Relaxed structures: amorphous SiO2/HfO2 with an oxide layer of 50% Sr and 50% Tc

Each slab has the added oxide between SiO2 below and HfO2 above. Learned potentials melted, quenched and relaxed it. DFT then relaxed only its middle, for up to 12 steps.

A slab (Hf24O114Si24Sr4Tc4), relaxed in r2SCAN:
170
Lattice="10.5 0 0 0 10.5 0 0 0 31" pbc="T T F"
O 3.78 10.468 5.391
O 1.109 0.936 5.47
O 9.047 0.356 5.681
O 6.567 9.819 5.65
O 8.426 7.992 5.809
Si 2.573 0.771 6.151
Si 8.095 9.594 6.182
Si 10.237 1.318 6.305
O 10.096 2.97 6.315
O 6.473 6.124 6.307
Si 5.128 10.182 6.316
O 3.135 2.263 6.489
O 8.878 5.301 6.554
Si 7.968 6.648 6.664
O 5.051 3.951 6.835
O 5.435 1.147 6.997
O 4.681 8.892 7.201
Si 4.541 2.48 7.286
Si 9.962 4.317 7.278
Si 5.628 5.337 7.458
O 0.673 5.413 7.557
O 2.347 10.496 7.587
O 8.275 9.634 7.795
O 10.433 0.871 7.86
O 2.32 7.533 7.976
O 4.578 6.407 8.065
O 7.896 7.128 8.233
Si 3.906 7.888 8.214
O 10.276 7.886 8.439
Si 0.96 6.769 8.451
Si 1.273 0.52 8.691
O 9.624 3.639 8.724
O 6.603 4.826 8.656
Si 8.754 8.41 8.747
O 4.354 2.448 8.892
O 1.812 1.954 9.199
O 3.929 8.547 9.701
O 0.937 6.413 10.038
O 0.924 10.123 9.991
O 8.506 1.795 10.21
Si 9.303 3.229 10.223
O 8.392 8.742 10.225
O 2.446 4.391 10.32
Si 6.703 4.906 10.275
Si 4.823 2.555 10.477
Si 1.905 2.889 10.482
O 8.169 4.313 10.748
O 5.428 4.015 10.79
O 0.3 3.06 10.934
O 6.449 6.379 10.853
Si 1.891 5.701 11.123
O 6.031 1.618 11.201
O 3.34 2.245 11.241
Si 3.611 8.222 11.267
O 3.12 6.694 11.429
Si 7.669 1.405 11.552
Si 0.917 9.864 11.611
Si 8.53 8.956 11.797
O 2.419 9.223 11.877
O 5.03 8.324 12.032
O 10.151 8.935 12.07
O 7.852 10.395 12.053
Si 6.181 7.157 12.273
O 0.68 0.763 12.437
O 1.134 5.298 12.475
O 7.635 7.871 12.564
O 8.635 2.204 12.682
Si 10.132 1.694 13.398
O 5.702 6.148 13.396
O 0.522 3.025 13.709
Sr 3.816 1.618 13.76
O 3.009 3.973 13.771
Si 1.426 4.419 13.848
O 5.66 10.293 14.125
O 5.593 3.183 14.24
Hf 4.705 4.846 14.612
O 9.639 0.982 14.716
O 3.302 6.959 14.716
O 7.777 7.801 15.146
O 1.144 5.193 15.178
O 0.731 8.149 15.152
Sr 7.748 2.886 15.294
O 2.956 9.65 15.255
O 9.009 5.223 15.477
Tc 2.375 8.085 15.604
Tc 5.749 10.428 15.834
O 6.521 5.338 15.852
Tc 7.974 6.45 16.146
O 4.688 1.228 16.153
O 7.35 0.457 16.297
Sr 9.478 9.699 16.455
O 4.255 4.662 16.555
O 5.351 8.976 16.594
O 0.764 0.798 17.027
Sr 0.461 4.713 17.296
O 9.179 7.145 17.289
O 2.418 7.724 17.324
O 7.481 3.643 17.711
Hf 5.736 4.737 17.849
O 6.912 6.612 17.792
O 2.168 2.936 17.926
O 3.287 0.441 17.972
Tc 1.842 1.159 18.323
O 4.868 3.127 19.012
O 10.103 2.662 19.118
O 1.82 5.558 19.185
O 4.387 5.784 19.207
O 4.102 8.937 19.211
O 9.142 8.944 19.179
O 9.552 5.561 19.304
Hf 8.222 7.172 19.407
Hf 2.999 7.385 19.434
Hf 8.381 3.688 19.55
O 1.127 10.382 19.459
Hf 3.002 3.931 19.68
O 6.257 0.33 19.902
O 7.015 5.232 19.899
O 2.23 1.99 20.123
O 1.334 7.703 20.529
O 6.59 7.701 20.545
Hf 5.478 2.015 20.671
O 7.287 2.643 20.715
Hf 10.395 9.252 20.69
Hf 5.279 9.386 20.709
Hf 0.395 5.747 20.836
Hf 0.378 2.336 20.941
Hf 5.5 5.919 20.958
O 1.579 4.104 21.182
O 9.797 0.568 21.346
O 4.366 4.076 21.316
O 4.055 7.377 21.303
O 9.395 7.383 21.268
O 4.23 0.496 21.424
O 9.564 4.003 21.35
O 0.178 2.25 22.986
O 5.431 2.251 22.992
O 0.181 5.746 22.985
O 5.43 5.752 22.993
O 0.18 9.248 22.986
O 5.434 9.247 22.991
O 2.905 2.253 23.188
O 8.151 2.252 23.18
O 2.904 5.754 23.187
O 8.153 5.754 23.179
O 2.903 9.255 23.188
O 8.155 9.251 23.18
Hf 4.019 0.503 23.48
Hf 9.268 0.503 23.468
Hf 4.02 4.005 23.477
Hf 9.268 4.002 23.466
Hf 4.017 7.505 23.479
Hf 9.27 7.502 23.467
Hf 6.685 2.25 24.574
Hf 1.432 2.252 24.573
Hf 1.431 5.75 24.573
Hf 6.687 5.752 24.574
Hf 6.687 9.249 24.574
Hf 1.43 9.251 24.574
O 0.139 0.502 24.941
O 5.393 0.501 24.949
O 0.138 4.003 24.941
O 5.392 4.005 24.949
O 0.138 7.502 24.941
O 5.391 7.507 24.948
O 2.579 0.503 25.003
O 7.834 0.501 24.996
O 2.58 4.003 25.001
O 7.832 4.002 24.993
O 2.578 7.503 25.002
O 7.835 7.5 24.997

A slab (Hf24O114Si24Sr4Tc4), relaxed in r2SCAN:
170
Lattice="10.5 0 0 0 10.5 0 0 0 31" pbc="T T F"
O 0.8 4.905 5.394
O 2.121 7.28 5.378
O 0.813 2.128 5.74
O 10.127 7.461 5.749
O 3.674 9.359 5.684
O 4.831 1.484 5.788
O 3.021 3.514 5.855
Si 0.868 6.426 5.962
O 6.137 9.443 6.019
Si 1.425 3.586 6.143
O 0.05 10.174 6.152
Si 4.831 10.38 6.262
Si 3.241 7.932 6.35
Si 4.372 2.923 6.543
O 5.405 4.219 6.528
O 4.287 6.705 6.535
Si 9.913 8.779 6.703
O 6.742 6.724 6.771
Si 0.687 0.964 6.889
O 8.355 8.876 6.933
Si 6.857 8.357 7.015
Si 5.452 5.758 7.141
O 2.126 0.716 7.632
O 1.055 6.288 7.581
O 1.073 3.748 7.718
O 2.691 8.242 7.868
O 4.603 10.493 7.854
O 10.264 1.556 8.113
O 4.023 2.496 8.087
O 0.096 8.623 8.165
Si 3.498 0.993 8.485
Si 1.317 7.613 8.471
O 6.269 8.581 8.501
O 5.309 5.519 8.748
Si 0.381 2.865 8.872
O 9.534 3.793 9.257
O 1.542 7.117 9.945
O 3.432 0.685 10.043
Si 6.64 9.058 10.027
O 7.426 10.481 10.159
O 1.147 2.641 10.254
O 7.293 4.947 10.347
Si 5.62 4.997 10.296
Si 8.9 4.638 10.497
O 9.5 6.123 10.71
O 7.718 8.038 10.716
O 5.164 9.224 10.786
O 9.74 1.116 11.127
O 5.345 3.56 11.064
Si 3.792 10.044 11.139
O 4.607 5.914 11.225
O 2.401 9.196 11.323
Si 8.132 0.763 11.407
Si 1.568 7.792 11.385
O 7.434 2.2 11.467
Si 0.075 2.475 11.478
Si 8.98 7.397 11.593
O 10.493 8.236 11.712
O 9.604 3.759 11.753
Si 6.375 3.117 12.286
O 2.584 4.247 12.372
O 2.351 6.824 12.363
O 3.913 0.309 12.541
Si 3.488 5.631 12.489
O 8.208 0.008 12.812
O 0.929 2.152 12.805
O 8.487 7.152 13.064
O 7.086 4.215 13.185
O 5.658 2.061 13.326
Sr 0.164 10.174 13.258
Si 1.934 3.333 13.569
Si 4.273 1.347 13.721
O 4.248 5.682 13.854
Sr 6.414 6.378 14.04
O 3.108 2.348 14.119
O 0.498 6.925 14.376
O 1.002 3.964 14.647
O 2.22 9.854 14.742
Sr 9.162 3.869 14.776
O 4.862 8.41 14.877
Sr 7.147 0.226 14.958
O 4.655 0.463 15.027
O 9.273 9.024 15.045
Tc 9.779 7.387 15.43
O 8.5 6.187 15.612
Tc 3.633 9.372 15.614
O 7.98 2.065 16.172
O 2.716 7.768 16.266
O 2.169 5.262 16.929
O 6.525 9.138 16.898
O 0.026 7.448 16.951
O 3.798 9.901 17.205
O 9.84 3.738 17.28
O 8.98 9.982 17.428
Tc 2.874 6.743 17.738
O 4.463 6.252 17.913
Hf 8.432 2.495 18.001
O 1.509 2.071 18.159
Hf 1.113 4 18.221
Tc 7.649 9.249 18.16
O 8.161 7.55 18.375
O 7.305 0.61 18.855
O 2.943 8.177 18.904
O 7.378 3.893 19.072
O 1.793 5.976 19.11
O 9.72 1.842 19.471
O 10.498 9.516 19.491
Hf 0.997 0.786 19.589
O 10.095 4.557 19.704
Hf 8.405 5.764 19.714
O 2.849 3.83 19.76
O 6.549 9.003 19.758
O 2.986 0.556 20.203
O 6.503 5.928 20.396
Hf 6.716 0.49 20.83
O 5.258 2.067 20.84
Hf 2.776 5.713 20.904
Hf 6.439 3.76 20.994
O 8.66 7.288 20.959
Hf 3.064 9.037 20.958
Hf 3.21 2.505 21.13
Hf 9.8 3.099 21.12
O 4.31 7.304 21.13
Hf 10.316 8.485 21.135
O 1.123 2.121 21.166
O 7.847 2.175 21.218
O 1.587 7.48 21.164
Hf 6.274 7.743 21.277
O 4.544 4.508 21.608
O 8.327 4.627 21.576
O 4.984 9.799 21.607
O 1.321 4.729 21.715
O 1.265 9.924 21.668
O 8.197 9.904 21.653
O 3.015 3.364 23.23
O 6.513 3.366 23.232
O 10.014 3.36 23.234
O 3.015 8.612 23.246
O 6.513 8.613 23.246
O 10.014 8.61 23.245
O 3.015 0.638 23.433
O 6.518 0.638 23.436
O 10.015 0.633 23.438
O 3.014 5.89 23.431
O 6.52 5.89 23.436
O 10.017 5.888 23.432
Hf 1.265 4.776 23.716
Hf 4.766 4.778 23.716
Hf 8.267 4.776 23.719
Hf 1.266 10.024 23.73
Hf 4.765 10.025 23.73
Hf 8.264 10.024 23.731
Hf 3.016 2.115 24.815
Hf 6.516 2.114 24.817
Hf 10.016 2.11 24.818
Hf 3.016 7.357 24.825
Hf 6.517 7.359 24.827
Hf 10.017 7.356 24.825
O 1.266 0.966 25.248
O 4.766 0.967 25.246
O 1.268 3.404 25.187
O 4.762 3.406 25.187
O 8.261 3.403 25.189
O 1.265 6.21 25.247
O 4.766 6.211 25.245
O 8.271 6.21 25.25
O 1.266 8.651 25.201
O 4.764 8.652 25.201
O 8.261 8.65 25.203
O 8.266 0.965 25.251

A slab (Hf24O114Si24Sr4Tc4), relaxed in r2SCAN:
170
Lattice="10.5 0 0 0 10.5 0 0 0 31" pbc="T T F"
O 8.537 1.519 5.398
O 7.627 9.33 5.434
O 7.318 6.586 5.5
O 9.685 7.836 5.63
O 0.241 3.421 5.74
O 8.149 4.062 5.673
O 1.026 5.926 5.904
O 5.529 4.662 6.045
Si 7.677 0.293 6.128
Si 9.214 2.897 6.057
Si 8.112 7.9 6.064
Si 7.079 5.138 6.234
O 2.837 4.144 6.292
Si 1.261 4.443 6.542
Si 0.442 7.311 6.483
O 6.146 0.677 6.562
O 1.574 8.473 6.748
Si 4.309 4.074 6.97
O 4.557 2.524 7.283
O 8.451 0.153 7.546
O 9.367 2.627 7.655
O 7.882 7.853 7.685
O 7.405 5.312 7.826
Si 5.653 1.527 7.881
O 10.353 6.924 7.933
O 3.285 7.091 8.046
Si 2.449 8.462 8.132
O 0.984 4.418 8.161
Si 8.473 1.536 8.415
O 4.376 4.827 8.405
O 7.002 2.208 8.485
O 3.362 9.729 8.48
Si 7.291 6.694 8.674
O 5.745 7.101 8.822
O 2.196 1.895 8.852
Si 4.351 6.326 8.981
Si 3.201 0.688 9.234
O 4.807 1.02 9.205
Si 1.269 3.295 9.408
Si 0.08 7.531 9.398
O 1.509 8.295 9.447
O 8.798 1.083 9.913
O 9.542 8.679 9.922
O 10.487 2.992 10.204
O 7.895 6.411 10.151
O 10.483 6.298 10.435
O 2.372 3.963 10.477
O 3.966 6.45 10.527
O 2.831 0.251 10.789
Si 9.082 6.225 11.255
Si 8.36 1.24 11.449
Si 9.553 8.987 11.525
Si 2.166 9.723 11.845
O 6.895 1.647 11.861
O 0.621 9.34 11.88
Si 2.18 4.362 12.033
Si 3.393 6.858 11.952
O 8.623 10.188 12.009
O 8.975 4.897 12.142
O 3.12 8.449 12.063
O 9.085 7.573 12.216
O 2.073 5.995 12.255
Sr 4.674 1.716 12.387
O 9.304 2.163 12.443
O 0.886 3.79 12.828
O 3.555 3.932 12.799
Si 9.76 3.659 12.913
O 4.495 6.421 13.075
O 2.343 0.214 13.197
O 5.87 3.812 14.061
O 10.088 0.155 14.211
Tc 4.656 5.004 14.306
O 5.431 0.827 14.446
O 9.302 3.763 14.474
Tc 1.2 0.412 14.622
Sr 7.754 1.618 14.558
O 1.342 1.968 15.273
O 3.377 4.551 15.319
O 5.543 6.094 15.307
O 1.569 9.7 15.686
Sr 7.944 5.373 15.755
Si 5.214 0.625 16.02
O 3.713 1.035 16.528
Sr 0.91 4.018 16.5
O 5.622 9.623 16.541
O 9.155 0.804 16.59
O 6.342 1.611 16.756
O 9.768 5.558 17.108
O 2.964 8.387 17.349
O 1.922 5.916 17.499
O 7.004 4.062 17.64
O 10.363 9.226 17.647
O 0.929 1.179 17.904
O 4.5 5.914 17.886
Tc 9.858 0.257 18.066
Tc 3.085 6.948 18.198
O 7.075 7.398 18.16
Hf 2.99 1.207 18.375
Hf 6.144 9.141 18.375
Hf 6.551 2.292 18.69
Si 9.724 5.53 18.702
O 5.058 0.689 18.891
O 8.466 1.529 18.916
O 2.979 3.051 18.909
Hf 6.283 5.395 18.91
O 8.264 9.577 18.938
O 10.427 4.156 19.186
O 4.701 8.045 19.187
O 8.261 5.553 19.38
O 10.216 6.947 19.501
O 5.431 3.783 19.718
O 2.582 7.04 19.893
O 10.327 0.199 19.988
O 2.864 0.188 20.101
Hf 8.189 7.658 20.128
O 6.481 9.346 20.536
O 6.635 1.447 20.696
O 6.533 6.596 20.693
Hf 8.295 0.341 20.759
Hf 3.288 3.671 20.832
Hf 4.923 0.302 20.99
Hf 4.754 7.312 21.134
O 1.539 2.356 21.203
Hf 10.472 3.63 21.171
O 1.623 4.966 21.172
Hf 0.778 6.829 21.292
Hf 1.273 0.176 21.367
O 1.31 8.754 21.516
O 9.279 1.98 21.642
O 4.069 5.489 21.557
O 8.92 8.925 21.557
O 4.076 2.015 21.65
O 9.635 5.548 21.676
O 4.075 9.075 21.727
O 0.087 0.237 23.282
O 5.332 0.245 23.259
O 0.087 3.73 23.281
O 5.335 3.735 23.26
O 0.085 7.234 23.284
O 5.333 7.239 23.263
O 2.803 0.238 23.462
O 8.059 0.234 23.466
O 2.805 3.737 23.464
O 8.06 3.732 23.468
O 2.803 7.238 23.46
O 8.06 7.235 23.471
Hf 3.922 1.988 23.743
Hf 3.921 5.488 23.744
Hf 3.92 8.99 23.741
Hf 9.177 1.983 23.763
Hf 9.175 5.483 23.765
Hf 9.176 8.986 23.765
Hf 6.583 0.237 24.847
Hf 6.582 3.733 24.849
Hf 6.583 7.236 24.85
Hf 1.342 0.236 24.864
Hf 1.342 3.734 24.863
Hf 1.342 7.236 24.863
O 0.046 1.987 25.24
O 5.29 1.992 25.219
O 0.045 5.485 25.24
O 5.289 5.49 25.217
O 0.046 8.987 25.24
O 5.29 8.995 25.213
O 2.491 1.985 25.28
O 7.732 1.982 25.282
O 2.489 5.487 25.278
O 7.729 5.483 25.281
O 2.49 8.986 25.279
O 7.73 8.986 25.283

A slab (Hf24O114Si24Sr4Tc4), relaxed in r2SCAN:
170
Lattice="10.5 0 0 0 10.5 0 0 0 31" pbc="T T F"
O 0.289 7.352 5.416
O 8.168 8.371 5.415
O 5.524 9.154 5.546
O 7.539 0.433 5.575
O 8.546 5.795 5.624
O 2.95 8.216 5.621
O 7.878 3.098 5.95
Si 9.219 7.242 5.949
Si 7.068 9.426 6.016
O 3.415 0.221 6.277
O 9.895 1.526 6.343
O 10.325 4.081 6.321
Si 1.636 7.568 6.342
Si 4.06 9.236 6.276
Si 8.732 4.411 6.443
Si 8.265 1.59 6.452
O 1.94 2.366 6.47
Si 0.412 2.685 6.886
O 2.099 6.208 7.115
Si 2.875 1.327 7.32
O 1.203 8.597 7.532
O 9.375 7.399 7.566
O 7.112 9.356 7.648
O 4.313 8.902 7.827
O 7.849 1.303 8.03
O 4.19 2.051 7.966
O 8.316 4.594 7.987
Si 10.303 8.498 8.33
O 9.588 9.929 8.28
O 1.874 0.763 8.51
O 0.317 2.795 8.515
O 5.764 4.244 8.516
O 3.12 4.274 8.54
Si 2.657 5.803 8.59
Si 8.041 10.284 8.616
Si 4.426 3.384 8.869
O 3.954 6.67 9.046
Si 7.233 4.529 9.168
Si 4.149 8.256 9.27
Si 0.923 1.672 9.499
O 1.517 5.968 9.727
O 10.449 8.076 9.872
O 7.479 5.922 9.996
O 2.825 8.824 10.024
O 5.385 8.627 10.24
O 7.783 9.972 10.169
O 7.501 3.351 10.255
O 10.181 1.109 10.405
O 4.502 3.033 10.434
O 1.935 2.184 10.654
Si 0.632 6.877 10.72
O 4.912 0.559 11.196
O 9.963 5.917 11.319
Si 8.326 6.155 11.377
Si 2.526 8.863 11.626
Si 5.215 9.514 11.611
Si 4.763 2.09 11.711
O 8.246 7.735 11.715
Si 7.994 9.33 11.672
Si 7.485 3.369 11.884
O 1.522 7.604 11.89
Si 9.754 1.207 11.986
O 1.909 10.313 11.95
Si 2.044 1.416 12.088
O 8.735 2.424 12.336
O 7.816 4.915 12.345
O 6.097 2.701 12.404
O 3.958 8.83 12.393
O 6.586 9.542 12.43
O 9.15 10.253 12.357
O 3.427 2.016 12.689
O 0.601 1.716 12.83
Sr 10.468 3.845 14.318
O 7.058 7.462 14.408
O 6.64 3.693 15.057
O 1.994 8.972 15.539
O 9.222 2.353 15.569
O 1.917 3.373 15.672
O 8.975 4.83 15.726
O 8.688 9.114 15.726
O 5.747 9.408 15.724
Tc 7.126 8.355 15.851
Tc 7.833 3.408 16.21
O 7.236 1.885 16.944
O 1.816 6.674 16.933
O 7.098 7.103 17.042
O 1.591 1.163 17.15
Tc 1.985 8.359 17.106
Tc 1.921 2.819 17.321
Sr 9.2 0.441 17.405
Sr 5.354 0.562 17.56
Sr 9.306 6.204 17.68
O 3.582 3.148 17.755
O 7.559 4.227 17.791
O 3.491 8.914 17.809
O 0.485 8.951 17.826
O 0.501 3.712 17.871
O 7.264 9.568 17.968
O 1.984 2.412 19.552
O 5.608 2.426 19.58
O 9.08 2.465 19.63
O 9.091 7.724 19.62
O 2.029 7.667 19.668
O 5.52 7.763 19.724
O 2.1 4.886 19.787
O 5.538 4.928 19.769
O 9.162 5.006 19.76
Hf 7.266 8.944 19.848
O 2.052 10.172 19.819
O 5.359 10.252 19.766
O 9.235 10.252 19.753
Hf 3.859 3.686 20.023
Hf 7.308 3.675 19.961
Hf 0.309 3.649 20.106
Hf 0.334 8.908 20.131
Hf 3.776 8.86 20.123
Hf 5.572 1.089 21.248
Hf 9.053 1.089 21.243
Hf 2.062 6.277 21.249
Hf 5.584 6.338 21.231
Hf 2.061 1.049 21.253
Hf 9.041 6.362 21.277
O 3.8 2.21 21.403
O 7.312 2.231 21.439
O 7.328 7.436 21.427
O 0.325 2.195 21.506
O 0.307 7.442 21.53
O 3.786 7.419 21.534
O 7.344 4.906 21.647
O 7.302 10.199 21.58
O 0.336 4.911 21.719
O 3.821 4.899 21.699
O 0.332 10.174 21.746
O 3.787 10.17 21.742
O 2.07 0.816 23.38
O 5.566 0.813 23.378
O 9.069 0.811 23.378
O 2.062 6.065 23.374
O 5.569 6.062 23.376
O 9.071 6.062 23.376
O 2.067 3.538 23.569
O 5.569 3.537 23.57
O 9.069 3.533 23.565
O 2.069 8.79 23.57
O 5.568 8.786 23.568
O 9.069 8.786 23.567
Hf 0.317 4.656 23.858
Hf 3.818 4.654 23.857
Hf 7.32 4.653 23.858
Hf 0.319 9.906 23.861
Hf 3.819 9.907 23.862
Hf 7.319 9.904 23.86
Hf 2.068 2.071 24.962
Hf 5.568 2.069 24.961
Hf 9.069 2.069 24.96
Hf 2.067 7.319 24.958
Hf 5.568 7.319 24.958
Hf 9.069 7.318 24.959
O 0.319 0.778 25.333
O 3.819 0.779 25.335
O 7.318 0.777 25.33
O 0.318 6.027 25.332
O 3.814 6.029 25.325
O 7.32 6.027 25.328
O 0.316 3.22 25.387
O 3.818 3.221 25.387
O 7.32 3.22 25.388
O 0.317 8.47 25.388
O 3.819 8.469 25.387
O 7.317 8.468 25.387

A slab (Hf24O114Si24Sr4Tc4), relaxed in r2SCAN:
170
Lattice="10.5 0 0 0 10.5 0 0 0 31" pbc="T T F"
O 8.62 4.161 5.364
O 0.747 5.16 5.522
O 5.714 4.137 5.557
O 2.702 7.331 5.65
O 5.277 7.773 5.836
O 3.892 2.138 5.984
Si 7.195 4.681 6.035
O 7.341 6.293 5.973
Si 10.064 4.243 6.184
Si 2.022 5.938 6.239
O 3.81 9.864 6.162
O 3.202 4.806 6.273
Si 4.367 3.67 6.407
Si 3.845 8.242 6.404
O 0.061 2.708 6.533
O 7.486 8.92 6.622
Si 6.628 7.547 6.69
O 9.301 0.423 6.803
Si 3.911 0.792 6.942
O 9.757 8.275 7.536
Si 8.727 9.537 7.454
O 7.202 4.192 7.573
O 9.688 4.899 7.635
O 1.394 6.51 7.622
Si 9.943 1.676 7.657
O 5.21 1.019 7.938
O 2.667 0.768 7.953
O 4.679 3.568 7.996
O 3.847 7.892 8.008
O 6.277 7.185 8.257
Si 0.535 7.675 8.342
Si 8.517 4.153 8.492
O 8.979 2.593 8.609
O 1.433 8.998 8.586
O 0.371 0.977 8.789
Si 5.148 2.332 8.925
O 8.257 10.079 8.904
Si 1.675 0.043 8.99
Si 4.896 7.31 9.115
O 6.598 2.409 9.682
O 4.618 5.915 9.849
O 0.165 7.119 9.803
O 8.487 4.857 9.941
O 4.12 2.337 10.204
O 4.308 8.416 10.211
O 2.503 0.087 10.379
Si 8.063 9.603 10.511
O 6.755 8.657 10.883
O 9.493 8.993 11.102
Si 3.164 9.272 11.074
Si 7.167 1.975 11.164
Si 0.251 7.943 11.205
O 7.749 0.486 11.252
Si 8.98 4.377 11.416
O 2.503 5.731 11.441
Si 4.139 5.739 11.408
O 1.767 8.522 11.455
O 8.444 2.867 11.589
O 0.125 4.34 11.628
Si 4.396 2.708 11.78
O 4.692 4.331 11.935
Si 5.565 8.489 12.097
O 5.895 2.12 12.167
O 4.89 6.931 12.243
O 4.264 9.568 12.231
Si 1.14 5.478 12.311
O 0.195 6.815 12.36
O 8.294 5.299 12.536
O 3.337 2.322 12.884
O 6.339 8.588 13.476
Sr 1.083 2.414 13.691
O 1.601 4.944 13.753
O 9.426 1.35 14.244
Si 8.262 5.094 14.165
O 7.522 3.793 14.677
O 9.833 4.833 14.663
O 1.992 0.099 14.761
O 6.664 0.918 14.847
Sr 5.298 3.151 14.857
O 7.699 6.419 14.867
O 3.847 8.443 14.898
Hf 5.924 7.314 14.982
O 1.221 7.318 15.064
Tc 8.278 0.76 15.397
Tc 0.77 5.775 15.533
O 5.005 5.648 15.704
O 8.626 9.644 15.668
Tc 3.075 9.717 15.752
O 4.249 0.307 16.317
O 0.491 2.724 16.278
O 2.065 4.966 16.314
O 6.134 8.378 16.522
O 10.2 6.024 16.848
O 8.371 1.622 16.915
Sr 8.363 4.152 17.146
O 2.217 9.067 17.119
O 6.014 3.508 17.242
O 3.058 2.617 17.336
Tc 1.416 2.744 17.718
Hf 5.102 5.209 17.711
O 4.076 7.026 18.166
Sr 6.07 1.383 18.525
O 6.7 6.256 18.518
Hf 5.868 8.242 18.464
O 0.958 1.338 18.619
O 0.893 4.072 18.724
O 7.227 9.678 18.78
Hf 2.513 7.941 19.02
O 4.323 9.518 19.059
O 4.071 4.384 19.163
O 8.137 4.318 19.639
O 1.013 6.822 19.757
O 1.13 9.463 19.814
O 8.017 1.26 20.142
Hf 7.619 6.198 20.44
O 6.258 7.992 20.542
O 8.936 7.903 20.603
Hf 1.033 0.936 20.749
O 2.353 2.612 20.68
O 5.852 2.696 20.741
Hf 7.838 9.77 20.669
Hf 4.094 3.667 20.946
Hf 0.831 4.31 20.922
O 3.083 7.895 20.896
O 10.233 2.587 20.983
Hf 7.854 2.972 21.037
Hf 0.348 8.173 21.093
Hf 4.408 9.337 21.066
O 2.782 0.105 21.503
O 2.62 5.071 21.518
O 6.303 5.256 21.491
O 9.701 5.4 21.481
O 9.862 10.274 21.463
O 6.116 10.439 21.507
O 0.929 3.917 23.1
O 4.428 3.922 23.098
O 7.936 3.917 23.1
O 0.932 9.166 23.108
O 4.431 9.17 23.106
O 7.94 9.165 23.109
O 0.928 1.194 23.303
O 4.429 1.196 23.297
O 7.932 1.192 23.302
O 0.93 6.444 23.301
O 4.432 6.448 23.293
O 7.933 6.445 23.298
Hf 2.678 0.082 23.59
Hf 6.18 0.083 23.59
Hf 9.682 0.08 23.594
Hf 2.681 5.334 23.582
Hf 6.181 5.335 23.581
Hf 9.682 5.332 23.586
Hf 0.929 2.671 24.688
Hf 4.429 2.672 24.682
Hf 7.93 2.669 24.686
Hf 0.932 7.917 24.692
Hf 4.433 7.918 24.688
Hf 7.935 7.916 24.691
O 2.68 1.526 25.113
O 6.178 1.525 25.11
O 9.678 1.523 25.116
O 2.678 3.967 25.056
O 6.178 3.965 25.052
O 9.679 3.965 25.062
O 2.685 6.771 25.11
O 6.182 6.772 25.109
O 9.681 6.77 25.114
O 2.68 9.214 25.064
O 6.183 9.214 25.062
O 9.685 9.212 25.071
